Relaxed structures from a DFT study of (2,4-dimethylpentadienyl)(ethylcyclopentadienyl)ruthenium adsorbed on α-cristobalite SiO2(101) with 2.4 OSiMe3 and 2.4 OH per nm²

They can include metastable forms and reference structures, such as a clean host or a free molecule. Learned potentials proposed many of the starting structures, and made any amorphous part.

A slab (C26H68O64RuSi36), relaxed in r2SCAN+rVV10 with the first 40 atoms held:
195
Lattice="12.8567 0 0 -2.0524 12.6918 0 0 0 36" pbc="T T F"
H 7.08 2.814 5
H 3.353 5.987 5
H -0.375 9.16 5
H 8.755 12.333 5
H 1.73 0.184 5.474
H 10.859 3.357 5.474
H 7.132 6.53 5.474
H 3.405 9.703 5.474
O 5.86 1.102 6.332
O 2.133 4.275 6.332
O 11.262 7.448 6.332
O 7.535 10.621 6.332
Si 6.589 2.542 6.355
Si 2.862 5.715 6.355
Si -0.866 8.888 6.355
Si 8.264 12.061 6.355
Si 2.254 0.294 6.843
O 9.267 0.518 6.773
Si 11.383 3.467 6.843
O 5.539 3.691 6.773
Si 7.656 6.64 6.843
O 1.812 6.864 6.773
Si 3.929 9.813 6.843
O 10.941 10.037 6.773
O 0 2.816 6.898
O 9.129 5.989 6.898
O 5.402 9.162 6.898
O 1.675 12.335 6.898
Si 5.232 0.017 7.345
O 2.383 1.84 7.29
Si 1.505 3.19 7.345
O 11.512 5.013 7.29
Si 10.634 6.363 7.345
O 7.785 8.186 7.29
Si 6.907 9.536 7.345
O 4.058 11.358 7.29
O 7.806 2.577 7.414
O 4.078 5.75 7.414
O 0.351 8.923 7.414
O 9.48 12.096 7.414
Si 9.104 1.721 7.837
Si 5.377 4.892 7.845
Si 1.649 8.069 7.838
O 10.41 2.672 7.866
O 6.682 5.844 7.866
O 2.958 9.015 7.865
Si 10.778 11.235 7.853
O -0.774 12.19 7.865
O 5.282 0.637 8.836
O 10.665 6.994 8.832
O 6.942 10.148 8.845
O 1.509 3.802 8.852
O 8.886 1.119 9.312
O 5.177 4.295 9.33
O 1.435 7.485 9.323
O 10.589 10.639 9.343
O 2.152 11.373 10.208
Si 4.858 0.156 10.316
O 0.502 1.876 10.304
O 9.659 5.044 10.255
Si 10.279 6.537 10.331
O 5.945 8.182 10.257
Si 6.54 9.682 10.339
Si 1.138 3.359 10.365
O 3.666 6.952 10.633
O 11.105 0.573 10.653
O 7.394 3.774 10.69
Si 9.601 1.139 10.756
Si 5.874 4.303 10.787
Si 2.164 7.519 10.76
O -0.092 10.097 10.762
Si -1.602 10.664 10.819
O 3.74 1.159 10.907
O 9.17 7.536 10.945
O 5.41 10.664 10.95
O 0.049 4.35 11.041
O 6.136 0.191 11.296
Si 12.56 0.873 11.296
O 2.455 3.407 11.298
Si 8.879 4.048 11.268
O 11.59 6.6 11.264
Si 5.13 7.211 11.267
O 7.813 9.749 11.323
Si 1.407 10.413 11.284
O 9.669 2.641 11.357
O 5.902 5.8 11.41
O 2.215 9.015 11.38
O -1.54 12.173 11.404
O 8.743 0.188 11.726
O 1.337 6.561 11.748
Si 3.662 2.478 11.839
O 5.038 3.323 11.752
O 10.38 9.735 11.805
Si 5.331 12.013 11.845
Si -0.046 5.737 11.875
Si 9.031 8.85 11.888
O 12.464 1.471 12.8
O 8.873 4.64 12.777
O 5.055 7.834 12.763
O 1.443 11.07 12.767
H 12.052 2.332 12.92
H 8.426 5.476 12.94
H 4.705 8.725 12.871
H 1.081 11.954 12.885
H 0.021 8.564 13.307
O 3.409 1.996 13.353
O -0.277 5.479 13.447
O 8.75 8.379 13.389
O 5.146 11.634 13.396
H 7.647 2.107 13.61
H 5.951 1.649 13.819
H 3.881 5.004 13.945
H 11.227 8.286 13.853
C -0.586 8.243 14.158
H 9.881 0.05 14.256
C 6.933 1.636 14.293
H 0.973 3.697 14.371
H 2.376 6.925 14.369
H 5.285 4.076 14.474
H 6.43 9.884 14.473
C 4.251 4.33 14.722
H 7.085 6.016 14.651
Si -0.054 6.552 14.712
Si 5.41 12.6 14.738
Si 3.24 2.767 14.824
Si 8.194 8.195 14.938
H -0.433 8.98 14.949
H 8.796 5.757 15.045
H 0.903 2.087 15.088
C 1.428 3.045 15.117
H 5.737 8.387 15.09
H 6.886 2.26 15.188
C 1.734 6.659 15.212
C 6.576 9.076 15.191
C 7.226 12.626 15.161
C 7.925 6.382 15.251
H 2.107 5.732 15.644
H 4.258 4.882 15.663
H 7.564 11.73 15.683
H 9.484 0.799 15.799
H 9.72 9.938 15.809
H 3.333 11.811 15.805
H 10.741 5.857 15.935
H 1.84 7.445 15.966
H 3.385 0.657 16.101
H 1.264 3.49 16.103
C 11.812 5.88 16.136
H 10.38 8.339 16.145
C 9.458 8.918 16.104
C 4.381 11.872 16.103
H 4.929 1.518 16.181
C 3.849 1.644 16.173
H 6.545 9.509 16.193
H 8.304 3.483 16.282
H -0.727 4.856 16.348
H 7.66 6.21 16.3
H 4.718 10.863 16.345
H 6.564 3.929 16.649
H 9.994 3.602 16.903
H -0.879 6.474 17.039
H 4.441 12.479 17.01
H 3.56 2.072 17.137
C 8.954 3.392 17.14
H 9.042 8.962 17.115
C 6.332 4.114 17.688
H 5.537 4.845 17.82
H 10.019 0.664 18.147
H 9.686 6.657 18.135
C 8.764 2.4 18.151
H 10.863 2.158 18.526
C 9.931 1.614 18.683
C 6.361 3.075 18.666
C 7.502 2.225 18.798
H 11.533 4.558 18.751
Ru 8.111 4.314 18.905
C 9.232 6.201 19.002
H 7.192 7.101 19.024
H 4.521 2.208 19.342
C 7.918 6.444 19.48
H 7.484 1.524 19.629
H 9.827 1.394 19.747
C 5.263 2.936 19.685
H -0.705 6.777 19.748
H 4.748 3.887 19.823
C 11.281 4.789 19.79
C 9.857 5.236 19.867
H 0.425 5.513 20.248
C -0.611 5.851 20.319
H 11.398 3.862 20.358
C 7.707 5.643 20.642
H 5.641 2.6 20.652
C 8.904 4.903 20.882
H 6.805 5.612 21.234
H -0.824 6.085 21.364
H 9.077 4.224 21.705

A slab (C26H68O64RuSi36), relaxed in r2SCAN+rVV10 with the first 40 atoms held:
195
Lattice="12.8567 0 0 -2.0524 12.6918 0 0 0 36" pbc="T T F"
H 7.08 2.814 5
H 3.353 5.987 5
H -0.375 9.16 5
H 8.755 12.333 5
H 1.73 0.184 5.474
H 10.859 3.357 5.474
H 7.132 6.53 5.474
H 3.405 9.703 5.474
O 5.86 1.102 6.332
O 2.133 4.275 6.332
O 11.262 7.448 6.332
O 7.535 10.621 6.332
Si 6.589 2.542 6.355
Si 2.862 5.715 6.355
Si -0.866 8.888 6.355
Si 8.264 12.061 6.355
Si 2.254 0.294 6.843
O 9.267 0.518 6.773
Si 11.383 3.467 6.843
O 5.539 3.691 6.773
Si 7.656 6.64 6.843
O 1.812 6.864 6.773
Si 3.929 9.813 6.843
O 10.941 10.037 6.773
O 0 2.816 6.898
O 9.129 5.989 6.898
O 5.402 9.162 6.898
O 1.675 12.335 6.898
Si 5.232 0.017 7.345
O 2.383 1.84 7.29
Si 1.505 3.19 7.345
O 11.512 5.013 7.29
Si 10.634 6.363 7.345
O 7.785 8.186 7.29
Si 6.907 9.536 7.345
O 4.058 11.358 7.29
O 7.806 2.577 7.414
O 4.078 5.75 7.414
O 0.351 8.923 7.414
O 9.48 12.096 7.414
Si 9.104 1.722 7.833
Si 5.377 4.892 7.847
Si 1.647 8.068 7.84
O 10.41 2.671 7.866
O 6.681 5.846 7.866
O 2.957 9.014 7.866
Si 10.778 11.235 7.855
O -0.774 12.19 7.865
O 5.268 0.644 8.83
O 1.537 3.803 8.847
O 10.672 7 8.831
O 6.934 10.146 8.85
O 8.877 1.118 9.305
O 5.19 4.297 9.335
O 1.416 7.483 9.323
O 10.591 10.64 9.347
O 9.585 5.083 10.218
O 2.089 11.425 10.229
Si 4.812 0.203 10.312
O 0.46 1.906 10.285
Si 10.232 6.562 10.321
O 5.839 8.238 10.26
Si 6.487 9.718 10.343
Si 1.112 3.383 10.35
O 11.084 0.565 10.658
Si 9.591 1.163 10.747
O 3.605 6.921 10.677
O 7.365 3.778 10.779
Si 5.852 4.335 10.809
Si 2.115 7.531 10.774
O -0.123 10.098 10.824
Si -1.629 10.681 10.836
O 3.709 1.24 10.868
O 0.014 4.413 10.94
O 9.127 7.588 10.898
O 5.38 10.741 10.93
O 6.088 0.254 11.294
Si 12.539 0.896 11.285
O 9.693 2.677 11.31
O 2.383 3.434 11.344
Si 8.878 4.071 11.269
O 11.506 6.607 11.307
Si 5.072 7.235 11.273
Si 1.387 10.431 11.304
O 5.897 5.851 11.388
O 2.217 9.042 11.351
O 7.74 9.755 11.358
O -1.555 12.199 11.397
O 8.704 0.258 11.733
O 4.974 3.403 11.782
O 1.245 6.63 11.78
O 10.321 9.774 11.819
Si 5.289 12.084 11.833
Si 3.62 2.52 11.852
Si -0.103 5.741 11.86
Si 8.984 8.866 11.886
O 12.442 1.512 12.783
O 8.968 4.665 12.774
O 5.006 7.851 12.775
O 1.466 11.054 12.799
H 12.101 2.405 12.892
H 4.542 8.685 12.899
H 8.437 5.437 12.99
H 1.066 11.913 12.968
O 3.396 1.991 13.352
O -0.317 5.337 13.399
O 8.734 8.359 13.386
O 5.095 11.736 13.389
H 7.615 2.186 13.511
H -0.155 8.427 13.696
H 6.63 6.094 13.857
H 5.965 1.787 13.989
H 11.002 8.03 13.966
H 3.758 5.003 14.1
H -1.262 10.849 14.128
H 6.26 9.781 14.151
C 7.007 1.754 14.309
H 9.863 0.906 14.445
H 0.927 3.582 14.413
C -0.859 7.97 14.4
H 7.825 11.841 14.401
H -1.362 12.594 14.375
H 5.189 4.103 14.602
Si 7.561 0.014 14.689
H 2.094 6.806 14.741
C 4.141 4.297 14.842
Si -0.308 6.241 14.803
C 7.203 6.313 14.761
Si 7.916 8.033 14.794
C 9.423 0.012 14.893
Si 3.194 2.693 14.855
H 7.949 5.532 14.924
C -1.092 11.65 14.85
H 0.87 1.945 15.072
C 1.377 2.908 15.142
C 6.581 9.293 15.069
H -0.024 11.664 15.084
H 7.119 2.402 15.183
H -0.849 8.588 15.302
C 1.412 6.405 15.495
H 5.702 8.827 15.521
H 10.428 5.211 15.552
H 6.492 6.239 15.589
H 4.107 4.793 15.815
H 6.938 10.067 15.751
H 1.828 5.473 15.868
H 9.882 11.35 15.859
H 3.551 11.868 15.911
H 7.659 12.677 15.946
H 3.498 0.537 16.03
C 11.435 5.307 15.966
H 4.965 1.519 16.147
H 1.19 3.299 16.145
H 11.828 4.297 16.109
C 10.944 11.408 16.117
C 3.877 1.554 16.152
H 9.91 7.436 16.184
C 9.082 8.141 16.238
C 4.606 12.003 16.155
H 1.389 7.119 16.325
H 9.491 9.146 16.341
H -1.635 10.44 16.542
H 5.007 11.034 16.452
H 11.492 1.187 16.805
H 11.362 5.78 16.948
H 4.668 12.67 17.018
H 3.551 1.897 17.137
H 8.515 7.918 17.148
C -1.724 12.458 17.164
C 12.377 0.929 17.369
H 7.192 11.523 17.891
C -0.645 12.525 18.105
H 0.158 11.807 18.194
C 0.095 1.699 18.422
H 9.111 0.491 18.498
H 10.752 8.973 18.547
H -0.303 2.618 18.825
H 8.681 10.014 18.796
C 7.128 12.134 18.792
C 1.264 1.033 18.88
Ru 10.352 12.399 19.233
H 6.196 11.879 19.307
H -0.702 9.452 19.524
C 11.084 9.244 19.551
C 9.034 10.697 19.563
H 1.918 1.368 19.67
C 8.303 11.917 19.706
C 10.331 10.428 20.098
H 10.938 8.375 20.201
H 10.306 1.221 20.431
C 10.797 0.263 20.581
C 10.95 11.33 21.015
H -0.843 11.165 21.172
H 11.045 0.068 21.615
H 10.439 11.674 21.902

A slab (C26H68O64RuSi36), relaxed in r2SCAN+rVV10 with the first 40 atoms held:
195
Lattice="12.8567 0 0 -2.0524 12.6918 0 0 0 36" pbc="T T F"
H 7.08 2.814 5
H 3.353 5.987 5
H -0.375 9.16 5
H 8.755 12.333 5
H 1.73 0.184 5.474
H 10.859 3.357 5.474
H 7.132 6.53 5.474
H 3.405 9.703 5.474
O 5.86 1.102 6.332
O 2.133 4.275 6.332
O 11.262 7.448 6.332
O 7.535 10.621 6.332
Si 6.589 2.542 6.355
Si 2.862 5.715 6.355
Si -0.866 8.888 6.355
Si 8.264 12.061 6.355
Si 2.254 0.294 6.843
O 9.267 0.518 6.773
Si 11.383 3.467 6.843
O 5.539 3.691 6.773
Si 7.656 6.64 6.843
O 1.812 6.864 6.773
Si 3.929 9.813 6.843
O 10.941 10.037 6.773
O 0 2.816 6.898
O 9.129 5.989 6.898
O 5.402 9.162 6.898
O 1.675 12.335 6.898
Si 5.232 0.017 7.345
O 2.383 1.84 7.29
Si 1.505 3.19 7.345
O 11.512 5.013 7.29
Si 10.634 6.363 7.345
O 7.785 8.186 7.29
Si 6.907 9.536 7.345
O 4.058 11.358 7.29
O 7.806 2.577 7.414
O 4.078 5.75 7.414
O 0.351 8.923 7.414
O 9.48 12.096 7.414
Si 9.104 1.722 7.835
Si 5.377 4.892 7.846
Si 1.647 8.067 7.841
O 10.411 2.67 7.866
O 6.682 5.846 7.865
O 2.957 9.014 7.866
Si 10.778 11.235 7.854
O -0.774 12.19 7.866
O 5.26 0.641 8.831
O 1.544 3.798 8.848
O 10.684 6.992 8.834
O 6.928 10.146 8.85
O 8.878 1.123 9.309
O 5.187 4.3 9.335
O 1.416 7.484 9.325
O 10.586 10.643 9.346
O 9.589 5.072 10.216
Si 4.819 0.2 10.317
O 0.476 1.889 10.284
Si 1.118 3.371 10.347
Si 10.24 6.55 10.321
O 5.841 8.236 10.264
Si 6.489 9.715 10.345
O 2.108 11.415 10.252
O 11.088 0.572 10.653
O 3.604 6.92 10.678
Si 9.593 1.163 10.752
O 7.363 3.777 10.769
Si 5.852 4.337 10.807
Si 2.111 7.521 10.779
O -0.119 10.099 10.8
Si -1.626 10.675 10.831
O 3.713 1.229 10.881
O 0.01 4.397 10.924
O 9.132 7.58 10.883
O 5.385 10.735 10.945
O 6.105 0.263 11.283
Si 12.544 0.889 11.285
O 9.684 2.675 11.325
O 2.385 3.429 11.345
Si 8.873 4.07 11.269
O 11.505 6.586 11.32
Si 5.07 7.233 11.277
O 7.751 9.752 11.349
Si 1.383 10.422 11.312
O 5.898 5.85 11.393
O 2.204 9.029 11.37
O -1.559 12.188 11.409
O 8.717 0.247 11.736
O 4.975 3.401 11.778
O 1.245 6.607 11.778
O 10.333 9.76 11.813
Si 5.295 12.085 11.838
Si 3.623 2.518 11.855
Si -0.1 5.715 11.859
Si 8.992 8.857 11.872
O 12.444 1.503 12.783
O 8.944 4.678 12.771
O 5 7.85 12.778
O 1.427 11.041 12.81
H 12.107 2.398 12.895
H 4.509 8.669 12.902
H 8.429 5.467 12.965
H 1.06 11.918 12.96
O 3.403 2 13.36
H 7.525 2.174 13.42
O -0.302 5.273 13.389
O 8.742 8.338 13.366
O 5.079 11.752 13.394
H -0.117 8.32 13.738
H 5.879 1.814 13.94
H 6.604 6.16 13.936
H 11.016 7.976 13.911
H 3.579 5.047 14.007
H 6.249 9.759 14.102
C 6.924 1.783 14.246
H 7.8 12.086 14.296
C -0.873 7.883 14.399
H -1.237 10.852 14.421
H 0.864 3.501 14.452
H 5.073 4.25 14.507
Si 7.491 0.063 14.684
H 9.745 1.102 14.693
Si 3.177 2.734 14.847
C 4.021 4.392 14.764
Si -0.395 6.137 14.817
C 7.209 6.37 14.82
Si 7.948 8.08 14.798
C 9.343 0.115 14.94
H 12.277 0.134 14.98
H 0.922 1.817 14.959
H 7.951 5.58 14.953
H 2.008 6.689 15.002
C 6.637 9.369 15.041
H 7.06 2.469 15.087
C 1.349 2.804 15.136
H -0.239 12.146 15.091
H -0.893 8.495 15.303
C -1.038 11.436 15.321
H 10.276 5.117 15.372
H 5.795 8.956 15.602
H 7.037 10.211 15.608
H 3.977 4.919 15.72
C 1.255 6.259 15.667
H 6.528 6.307 15.674
C 10.566 12.164 15.783
C 11.251 5.183 15.86
H 9.753 11.449 15.937
H 3.504 11.842 15.911
H 3.707 0.631 16.041
H 11.624 4.162 15.991
H 1.631 5.31 16.043
H 7.568 12.58 15.971
H -0.66 10.754 16.087
C 3.965 1.685 16.163
H 5.051 1.768 16.169
H 1.108 3.086 16.164
H 9.917 7.45 16.198
C 9.154 8.226 16.206
H 9.653 9.198 16.206
C 4.549 12.043 16.154
H 1.148 6.938 16.519
H 5.007 11.105 16.469
H 11.119 5.614 16.854
H 6.623 0.036 17.004
C -0.042 0.293 17.026
H 3.593 1.998 17.141
H 8.595 8.133 17.142
H 10.879 1.411 17.205
C 11.876 1.227 17.576
H 0.018 12.547 17.638
C 1.159 0.41 17.798
H 7.453 10.949 17.846
H -1.322 9.314 18.071
H 9.317 9.767 18.536
C 12.501 1.917 18.66
H 6.926 12.429 18.667
C 0.964 1.415 18.799
C 7.289 11.412 18.822
H -0.002 10.056 18.996
C -0.978 9.575 19.074
Ru 10.356 12.45 19.144
H 12.043 2.671 19.281
H 6.493 10.856 19.329
C 9.541 10.445 19.354
H 1.683 1.724 19.542
H -0.839 8.646 19.637
C 8.54 11.416 19.66
C 10.902 10.471 19.789
H 10.106 0.567 20.604
C 8.774 12.444 20.622
C -1.509 11.413 20.764
H -0.429 11.511 20.843
H 9.136 12.219 21.616
H 10.839 11.536 21.709

A slab (C26H68O64RuSi36), relaxed in r2SCAN+rVV10 with the first 40 atoms held:
195
Lattice="12.8567 0 0 -2.0524 12.6918 0 0 0 36" pbc="T T F"
H 7.08 2.814 5
H 3.353 5.987 5
H -0.375 9.16 5
H 8.755 12.333 5
H 1.73 0.184 5.474
H 10.859 3.357 5.474
H 7.132 6.53 5.474
H 3.405 9.703 5.474
O 5.86 1.102 6.332
O 2.133 4.275 6.332
O 11.262 7.448 6.332
O 7.535 10.621 6.332
Si 6.589 2.542 6.355
Si 2.862 5.715 6.355
Si -0.866 8.888 6.355
Si 8.264 12.061 6.355
Si 2.254 0.294 6.843
O 9.267 0.518 6.773
Si 11.383 3.467 6.843
O 5.539 3.691 6.773
Si 7.656 6.64 6.843
O 1.812 6.864 6.773
Si 3.929 9.813 6.843
O 10.941 10.037 6.773
O 0 2.816 6.898
O 9.129 5.989 6.898
O 5.402 9.162 6.898
O 1.675 12.335 6.898
Si 5.232 0.017 7.345
O 2.383 1.84 7.29
Si 1.505 3.19 7.345
O 11.512 5.013 7.29
Si 10.634 6.363 7.345
O 7.785 8.186 7.29
Si 6.907 9.536 7.345
O 4.058 11.358 7.29
O 7.806 2.577 7.414
O 4.078 5.75 7.414
O 0.351 8.923 7.414
O 9.48 12.096 7.414
Si 9.103 1.722 7.834
Si 5.377 4.892 7.846
Si 1.648 8.068 7.84
O 10.41 2.671 7.866
O 6.682 5.846 7.865
O 2.957 9.014 7.866
Si 10.778 11.235 7.855
O -0.774 12.19 7.865
O 5.266 0.644 8.83
O 1.538 3.804 8.848
O 10.671 7.001 8.831
O 6.937 10.146 8.849
O 8.876 1.119 9.306
O 5.189 4.299 9.335
O 1.42 7.484 9.325
O 10.589 10.643 9.348
O 9.6 5.078 10.222
O 2.102 11.417 10.235
Si 4.819 0.198 10.313
O 0.471 1.901 10.282
Si 10.242 6.56 10.323
O 5.856 8.23 10.259
Si 6.496 9.713 10.342
Si 1.121 3.379 10.351
O 11.088 0.568 10.649
Si 9.593 1.159 10.747
O 3.615 6.928 10.675
O 7.372 3.781 10.763
Si 5.858 4.333 10.805
Si 2.122 7.53 10.775
O -0.12 10.103 10.814
Si -1.627 10.682 10.836
O 3.714 1.228 10.877
O 9.136 7.58 10.91
O 5.385 10.732 10.929
O 0.021 4.402 10.95
O 6.101 0.253 11.287
Si 12.541 0.897 11.281
O 9.691 2.672 11.316
O 2.395 3.428 11.341
Si 8.882 4.069 11.267
O 11.522 6.607 11.3
Si 5.082 7.234 11.274
Si 1.387 10.429 11.306
O 5.9 5.846 11.394
O 2.213 9.038 11.36
O 7.751 9.755 11.355
O -1.557 12.199 11.403
O 8.714 0.245 11.732
O 4.987 3.392 11.777
O 1.26 6.618 11.779
O 10.33 9.771 11.82
Si 5.296 12.076 11.829
Si 3.631 2.514 11.853
Si -0.093 5.738 11.861
Si 8.992 8.865 11.889
O 12.437 1.522 12.775
O 8.96 4.663 12.772
O 5.02 7.852 12.776
O 1.453 11.053 12.801
H 12.095 2.416 12.877
H 4.561 8.688 12.9
H 8.438 5.444 12.98
H 1.052 11.913 12.965
O 3.413 1.996 13.358
O -0.315 5.344 13.401
O 8.738 8.367 13.392
O 5.092 11.724 13.383
H 7.648 2.165 13.507
H -0.147 8.435 13.691
H 6.646 6.109 13.907
H 5.987 1.794 13.974
H 11.01 8.038 13.965
H 3.772 5.022 14.054
H 6.271 9.783 14.173
H -1.249 10.875 14.213
C 7.026 1.743 14.301
H 7.813 11.844 14.343
H -1.492 12.619 14.34
H 0.949 3.592 14.401
C -0.85 7.981 14.398
H 9.859 0.897 14.551
H 5.208 4.134 14.565
H 2.104 6.814 14.726
Si 5.499 12.688 14.688
C 4.161 4.329 14.805
Si -0.297 6.252 14.804
C 7.241 6.324 14.797
Si 7.941 8.049 14.813
Si 3.219 2.722 14.85
H 7.996 5.546 14.932
C -1.144 11.736 14.876
C 7.359 12.659 14.911
H 0.904 1.96 15.071
C 1.402 2.927 15.137
C 6.591 9.293 15.09
H -0.081 11.858 15.099
H 7.142 2.391 15.175
H -0.839 8.601 15.299
C 1.426 6.418 15.486
H 5.714 8.812 15.531
H 10.441 5.227 15.566
H 6.554 6.239 15.643
H 4.129 4.84 15.77
H 6.933 10.067 15.78
H 1.843 5.487 15.863
H 9.862 11.369 15.915
H 3.515 11.869 15.877
C 11.451 5.317 15.972
H 7.639 12.531 15.959
H 3.541 0.593 16.073
H 5.007 1.58 16.149
H 1.207 3.323 16.136
H 11.844 4.305 16.105
C 4.568 11.992 16.139
C 3.919 1.613 16.165
H 9.93 7.454 16.21
C 9.124 8.184 16.242
C 10.916 11.52 16.163
H 1.407 7.137 16.312
H 9.564 9.18 16.301
H 4.954 11.017 16.436
H 11.298 1.237 16.673
H -1.594 10.605 16.653
H 11.39 5.785 16.957
H 4.623 12.653 17.006
H 3.603 1.982 17.145
C -1.832 12.652 17.136
H 8.559 8.016 17.165
C 12.192 1.076 17.258
H 7.052 11.633 17.989
C 1.279 0.159 18.08
H 0.073 12.194 18.223
C -0.161 1.945 18.267
H 8.963 0.631 18.506
H 12.229 2.858 18.604
H 10.707 9.221 18.645
C 1.046 1.392 18.778
H 8.624 10.222 18.896
C 7.005 12.294 18.857
Ru 10.231 12.672 19.207
H 6.092 12.055 19.412
H 1.67 1.824 19.545
H -0.73 9.804 19.537
C 11.067 9.555 19.62
C 8.974 10.944 19.631
C 8.209 12.145 19.747
C 10.29 10.734 20.141
H 10.986 8.715 20.317
H 10.168 1.473 20.399
C 10.692 0.536 20.571
C 10.901 11.689 21.009
H -0.884 11.561 21.147
H 10.969 0.388 21.605
H 10.399 12.047 21.897

The free adsorbate (C14H20Ru), relaxed in r2SCAN+rVV10:
35
C14H20Ru
Ru 0.034 0.542 0.729
C -0.06 1.594 -1.239
C 0.835 0.483 -1.335
C 0.756 -0.637 -2.322
C 1.452 -0.286 -3.64
C 1.891 0.712 -0.396
C 1.645 1.956 0.276
C 0.436 2.49 -0.249
H -0.965 1.725 -1.815
H 1.215 -1.531 -1.89
H -0.293 -0.882 -2.512
H 2.505 -0.057 -3.471
H 0.992 0.59 -4.099
H 1.393 -1.114 -4.349
H 2.744 0.066 -0.24
H 2.266 2.412 1.031
H -0.037 3.405 0.072
C -1.558 1.134 2.079
C -1.995 0.05 1.259
C -3.181 0.212 0.346
C -1.246 -1.163 1.169
C 0.064 -1.382 1.692
C 0.829 -2.576 1.191
C 0.685 -0.422 2.55
H -2.065 2.078 1.896
H -1.291 0.989 3.116
H -3.297 1.256 0.054
H -4.098 -0.084 0.865
H -3.092 -0.394 -0.557
H -1.599 -1.89 0.443
H 0.48 -2.908 0.212
H 0.722 -3.411 1.89
H 1.894 -2.347 1.123
H 0.185 -0.044 3.429
H 1.753 -0.565 2.694
